Relaxed structures: amorphous Co44Fe40Y16

A learned potential made each cell by melting and quenching, and DFT then relaxed it at 0 K.

A cell of the glass, with its volume free (Co44Fe40Y16), relaxed in r2SCAN:
100
Lattice="11.316 0 0 0 11.316 0 0 0 11.316" pbc="T T T"
Fe 4.456 0.042 0.129
Fe 9.423 4.733 0.145
Fe 0.307 9.423 0.244
Fe 6.859 0.824 0.333
Co 2.781 9.737 0.263
Co 3.226 3.404 0.439
Co 9.343 10.127 0.39
Y 1.672 0.954 0.468
Co 6.775 5.932 0.594
Y 4.147 7.547 0.908
Fe 8.891 7.224 0.97
Co 5.015 2.043 1.288
Co 1.358 7.318 1.36
Fe 1.913 4.899 1.944
Co 8.443 0.165 2.069
Co 10.601 8.352 2.117
Co 8.304 5.186 2.228
Fe 10.85 5.854 2.163
Y 4.944 4.764 2.297
Co 10.709 10.986 2.251
Y 11.006 2.937 2.448
Co 6.823 7.396 2.451
Fe 8.334 9.254 2.475
Y 7.432 2.529 2.834
Y 5.577 10.72 2.796
Y 1.885 9.71 2.868
Co 2.153 6.725 3.414
Y 3.397 2.212 3.583
Fe 9.071 7.091 3.577
Co 9.743 1.038 3.916
Co 0.926 4.822 4.225
Fe 9.824 4.93 4.369
Fe 0.107 7.029 4.499
Y 4.537 7.711 4.475
Fe 7.388 8.524 4.548
Fe 7.784 0.025 4.719
Co 3.406 5.125 4.744
Y 10.146 9.57 4.841
Y 6.99 5.251 4.993
Y 0.991 0.697 5.218
Fe 3.655 10.742 5.186
Co 10.677 3.032 5.349
Fe 5.703 1.327 5.439
Co 8.429 2.319 5.39
Fe 1.832 8.831 5.632
Fe 5.876 10.01 5.703
Fe 2.022 3.566 5.806
Fe 4.686 3.655 6.113
Co 9.173 6.924 6.057
Co 2.426 6.449 6.441
Fe 3.268 1.576 6.619
Fe 0.19 5.294 6.567
Fe 6.559 7.627 6.62
Co 7.988 9.682 6.621
Fe 9.275 4.334 6.849
Co 0.095 7.656 6.821
Co 4.804 5.942 7.023
Co 7.16 3.173 7.102
Fe 7.049 0.477 7.24
Fe 4.325 8.448 7.24
Co 0.461 10.055 7.34
Co 2.656 10.505 7.299
Co 0.501 2.994 7.398
Co 4.772 11.087 7.41
Y 9.745 1.122 7.482
Co 7.502 5.737 7.755
Fe 5.23 2.086 7.949
Co 9.774 9.195 7.852
Fe 2.167 8.272 8.028
Co 1.252 0.904 8.258
Co 6.244 9.455 8.259
Fe 9.882 6.477 8.423
Co 7.965 8.006 8.489
Y 2.863 3.776 8.694
Fe 5.886 4.385 8.762
Fe 1.097 6.11 8.799
Co 8.424 4.012 9.137
Co 10.73 4.323 9.091
Co 3.603 6.614 9.064
Co 5.813 7.089 9.12
Fe 3.456 0.783 9.207
Fe 0.128 8.385 9.203
Fe 8.279 10.608 9.241
Co 7.233 1.973 9.277
Fe 5.854 0.091 9.508
Co 4.047 9.474 9.476
Fe 1.732 10.261 9.572
Co 10.723 10.717 9.652
Co 0.546 2.393 9.787
Co 8.087 6.198 10.077
Co 9.432 8.39 10.255
Fe 5.026 2.434 10.375
Fe 2.042 7.841 10.429
Fe 4.749 5.065 10.731
Y 9.503 1.694 10.93
Fe 11.049 6.578 10.946
Co 2.416 5.582 11.043
Fe 7.058 3.635 11.151
Co 0.504 4.228 11.226
Y 6.735 9.076 11.175

A cell of the glass, with its volume free (Co44Fe40Y16), relaxed in r2SCAN:
100
Lattice="11.3624 0 0 0 11.3624 0 0 0 11.3624" pbc="T T T"
Co 4.037 8.893 0.024
Fe 10.86 0.622 0.151
Fe 6.086 10.246 0.263
Co 6.083 7.858 0.607
Fe 11.2 5.437 0.837
Fe 5.128 2.839 0.903
Co 11.132 2.813 0.852
Fe 6.166 5.228 0.912
Fe 8.794 4.71 0.984
Fe 3.524 4.759 0.988
Fe 0.266 7.954 0.99
Co 6.665 0.946 1.239
Fe 8.942 2.096 1.161
Co 8.009 6.949 1.5
Co 9.05 10.948 1.54
Y 3.746 0.068 1.561
Co 2.313 8.85 1.699
Fe 0.39 10.451 1.734
Co 4.052 6.883 1.824
Co 1.391 4.028 1.879
Co 1.289 1.366 2.224
Fe 9.595 8.752 2.247
Co 7.121 3.143 2.29
Fe 1.697 6.482 2.353
Fe 7.232 9.331 2.35
Co 3.324 2.877 2.476
Fe 4.829 9.014 2.513
Fe 10.276 3.89 2.841
Fe 10.09 6.435 2.765
Fe 10.487 1.34 3.008
Fe 5.188 4.519 3.023
Fe 6.134 6.872 2.957
Fe 7.971 0.761 3.222
Co 5.344 1.905 3.318
Fe 7.823 5.103 3.27
Co 0.485 8.312 3.452
Fe 1.733 10.564 3.697
Fe 5.869 11.022 3.72
Fe 2.732 4.888 3.786
Co 2.955 8.442 3.837
Fe 10.597 10.314 3.9
Co 1.264 2.995 3.959
Co 0.346 5.318 4.127
Co 8.197 7.427 4.062
Fe 2.968 1.306 4.168
Co 8.719 2.804 4.193
Co 4.195 6.605 4.327
Co 6.023 8.565 4.564
Fe 8.177 10.025 4.555
Co 6.532 3.226 4.785
Fe 3.883 10.31 4.843
Co 0.567 0.852 4.964
Fe 4.171 3.524 4.992
Co 9.431 5.197 4.981
Fe 1.824 6.842 5.057
Co 10.243 7.848 5.109
Fe 10.756 3.07 5.321
Fe 9.515 0.828 5.363
Co 7.131 1.049 5.476
Fe 4.789 1.114 5.81
Y 6.3 5.844 5.984
Fe 4.263 8.222 6.1
Co 9.973 9.966 6.133
Fe 6.096 10.231 6.174
Fe 2.485 0.371 6.317
Co 7.812 8.46 6.287
Y 1.3 9.294 6.364
Fe 3.32 5.614 6.534
Co 8.801 6.486 6.822
Y 2.094 3.008 6.908
Fe 5.428 3.075 7.016
Y 0.006 5.778 7.025
Y 8.445 3.141 7.102
Co 8.228 10.946 7.158
Co 4.129 10.356 7.419
Fe 6.266 0.666 7.866
Y 11.038 0.682 7.956
Co 4.17 1.47 8.351
Co 2.364 0.079 8.548
Y 9.76 8.608 8.622
Co 1.954 5.22 8.696
Y 3.182 7.641 8.696
Y 6.266 9.035 8.856
Co 6.576 2.686 9.062
Y 4.438 4.318 9.485
Y 7.519 5.94 9.749
Y 10.349 3.856 9.89
Co 4.211 10.749 9.909
Fe 0.442 6.755 9.999
Y 8.255 0.439 10.106
Co 5.42 1.252 10.496
Y 1.431 9.827 10.45
Y 2.245 2.071 10.707
Co 1.614 4.693 10.884
Co 4.639 6.597 10.869
Co 7.259 3.27 11.156
Co 2.318 6.986 11.346
Co 9.741 7.052 11.318
Co 8.106 8.836 11.289
Co 10.219 9.626 11.274

A cell of the glass, with its volume free (Co44Fe40Y16), relaxed in r2SCAN:
100
Lattice="11.3133 0 0 0 11.3133 0 0 0 11.3133" pbc="T T T"
Co 0.067 2.043 0.288
Co 2.689 2.141 0.29
Fe 3.925 11.16 0.365
Y 1.137 4.801 0.512
Fe 3.988 8.379 0.515
Fe 10.868 11.096 0.482
Y 8.489 5.566 0.583
Co 11.059 8.199 0.576
Co 4.11 3.818 0.932
Fe 1.74 9.633 0.98
Y 8.591 9.686 1.022
Co 5.754 9.788 1.127
Fe 6.422 0.674 1.288
Co 6.469 3.121 1.283
Co 6.398 7.682 1.43
Co 5.746 5.5 1.565
Co 1.982 0.659 1.943
Co 4.424 1.607 1.902
Y 9.013 2.211 1.94
Fe 2.197 7.311 1.856
Co 0.43 2.882 2.469
Co 3.544 5.508 2.534
Co 3.708 10.319 2.541
Co 11.108 0.692 2.65
Fe 0.001 7.143 2.696
Co 11.104 9.722 2.655
Co 10.088 4.816 2.936
Fe 2.733 3.026 2.99
Fe 4.387 7.803 2.975
Fe 5.08 3.649 3.221
Fe 7.592 4.351 3.212
Co 1.87 9.086 3.407
Co 6.501 1.748 3.489
Co 1.298 4.976 3.547
Y 8.539 7.363 3.469
Y 6.264 9.917 3.72
Co 5.896 6.045 4.003
Fe 4.279 0.893 4.05
Fe 2.052 7.083 4.533
Y 9.222 11.282 4.505
Co 11.059 8.557 4.71
Fe 3.688 5.092 4.842
Fe 10.767 6.037 4.815
Y 1.514 0.272 4.876
Fe 3.786 9.882 4.944
Y 10.615 3.132 5.067
Co 7.919 2.459 5.151
Co 8.421 5.228 5.31
Fe 2.122 3.115 5.415
Fe 6.278 4.026 5.431
Co 4.345 2.635 5.502
Fe 4.55 7.716 5.455
Fe 6.461 0.721 5.768
Co 8.224 9.243 5.827
Fe 6.977 7.257 5.905
Co 1.966 8.926 6.039
Fe 1.434 5.274 6.084
Co 9.394 7.287 6.406
Co 4.288 0.262 6.639
Co 5.282 5.673 6.57
Fe 5.961 9.588 6.563
Co 0.441 7.256 6.666
Co 8.652 3.546 7.037
Co 10.421 5.134 7.087
Co 3.131 6.839 7.105
Y 10.626 9.901 7.247
Fe 0.369 1.595 7.301
Fe 3.445 4.28 7.258
Fe 9.175 1.335 7.358
Co 2.832 1.939 7.445
Fe 3.739 9.418 7.542
Co 7.67 10.927 7.524
Co 1.166 3.815 7.841
Co 5.577 7.657 7.888
Y 5.868 2.552 8.013
Fe 7.998 8.563 8.064
Fe 1.839 11.034 8.125
Y 7.526 5.641 8.386
Fe 1.63 8.318 8.386
Fe 4.685 5.507 8.918
Fe 2.019 5.761 8.907
Y 10.448 7.052 9.284
Fe 10.837 0.569 9.373
Fe 3.643 0.866 9.387
Y 10.204 3.455 9.379
Fe 3.811 7.653 9.406
Fe 1.445 2.193 9.51
Co 9.306 9.899 9.718
Y 5.835 9.975 9.661
Fe 3.472 3.609 9.806
Fe 0.366 9.599 10.013
Fe 2.889 9.736 9.984
Y 8.042 1.173 10.207
Co 7.812 7.906 10.279
Co 5.832 6.816 10.64
Co 5.834 4.308 10.651
Fe 1.723 7.566 10.736
Co 1.611 0.231 10.774
Co 5.16 1.961 10.88
Co 3.673 5.925 11.214

A cell of the glass, with its volume free (Co44Fe40Y16), relaxed in r2SCAN:
100
Lattice="11.2974 0 0 0 11.2974 0 0 0 11.2974" pbc="T T T"
Co 8.099 0.112 0.04
Y 10.714 10.109 0.01
Fe 7.546 6.529 0.152
Co 8.143 9.022 0.281
Co 5.922 8.176 0.42
Co 2.085 8.933 0.416
Fe 3.548 2.598 0.477
Co 7.523 4.066 0.731
Fe 3.772 7.359 0.867
Co 4.285 9.838 1.067
Fe 10.013 7.429 1.171
Fe 5.085 0.793 1.359
Fe 5.467 3.5 1.624
Fe 3.321 4.868 1.592
Fe 1.418 6.975 1.637
Co 7.203 1.812 1.682
Y 2.199 0.323 1.791
Y 10.041 2.526 1.792
Fe 0.025 5.059 1.764
Fe 6.631 10.229 1.851
Co 8.617 5.626 1.963
Fe 5.812 5.977 1.992
Co 8.646 0.104 2.35
Fe 1.721 3.207 2.315
Co 7.665 7.814 2.27
Co 0.448 9.03 2.51
Co 5.24 8.259 2.683
Co 9.362 9.225 2.788
Co 2.786 8.877 2.86
Fe 3.987 2.407 3.16
Co 3.405 6.692 3.165
Fe 10.883 11.203 3.197
Fe 1.708 5.287 3.621
Fe 4.416 10.41 3.581
Y 7.495 4.032 3.834
Co 4.658 4.926 3.815
Y 10.252 6.474 3.902
Fe 11.273 3.674 4.104
Co 6.838 6.76 4.129
Co 1.05 1.567 4.152
Fe 6.81 9.3 4.159
Y 6.514 0.956 4.334
Co 1.566 10.397 4.329
Fe 8.973 10.718 4.711
Co 9.611 1.837 4.775
Co 2.43 3.393 4.764
Fe 10.965 9.091 4.776
Co 3.357 0.952 4.883
Fe 4.606 7.808 4.865
Fe 1.832 7.569 5.06
Co 8.643 8.313 5.231
Co 4.796 3.294 5.428
Fe 11.167 0.065 5.737
Fe 9.741 4.26 5.768
Co 3.239 5.452 5.837
Fe 3.093 9.691 5.789
Fe 5.764 5.633 5.886
Co 5.265 9.963 5.927
Fe 0.848 5.326 6.021
Co 8.261 6.053 6.091
Co 10.636 7.388 6.448
Co 6.564 7.907 6.409
Fe 7.471 10.146 6.625
Co 2.024 0.381 6.673
Fe 9.002 0.736 6.911
Co 1.076 9.273 6.902
Fe 9.818 9.664 6.874
Y 0.25 2.553 6.972
Co 2.891 2.993 7.017
Y 7.484 3.304 7.197
Y 4.81 1.084 7.351
Fe 4.812 4.335 7.647
Y 4.026 7.494 7.657
Co 8.497 7.879 7.728
Co 1.276 6.953 7.824
Co 6.871 5.965 8.058
Fe 2.51 5.007 8.249
Co 11.103 10.978 8.216
Co 3.342 10.278 8.26
Y 10.205 5.47 8.381
Fe 5.727 9.826 8.37
Co 7.322 0.466 8.573
Co 10.79 8.499 8.662
Fe 8.549 9.954 9.201
Fe 3.558 3.003 9.256
Fe 1.723 8.985 9.367
Fe 6.715 7.956 9.464
Y 1.754 0.917 9.605
Y 9.467 1.868 9.729
Co 7.827 4.837 9.813
Co 2.514 6.816 10.14
Fe 9.18 7.565 10.069
Co 4.158 8.777 10.168
Y 6.163 2.202 10.338
Co 4.189 11.274 10.302
Y 4.981 5.4 10.385
Fe 0.285 7.138 10.586
Co 6.23 10.326 10.605
Y 1.32 4.225 10.755
Fe 9.716 5.179 11.224
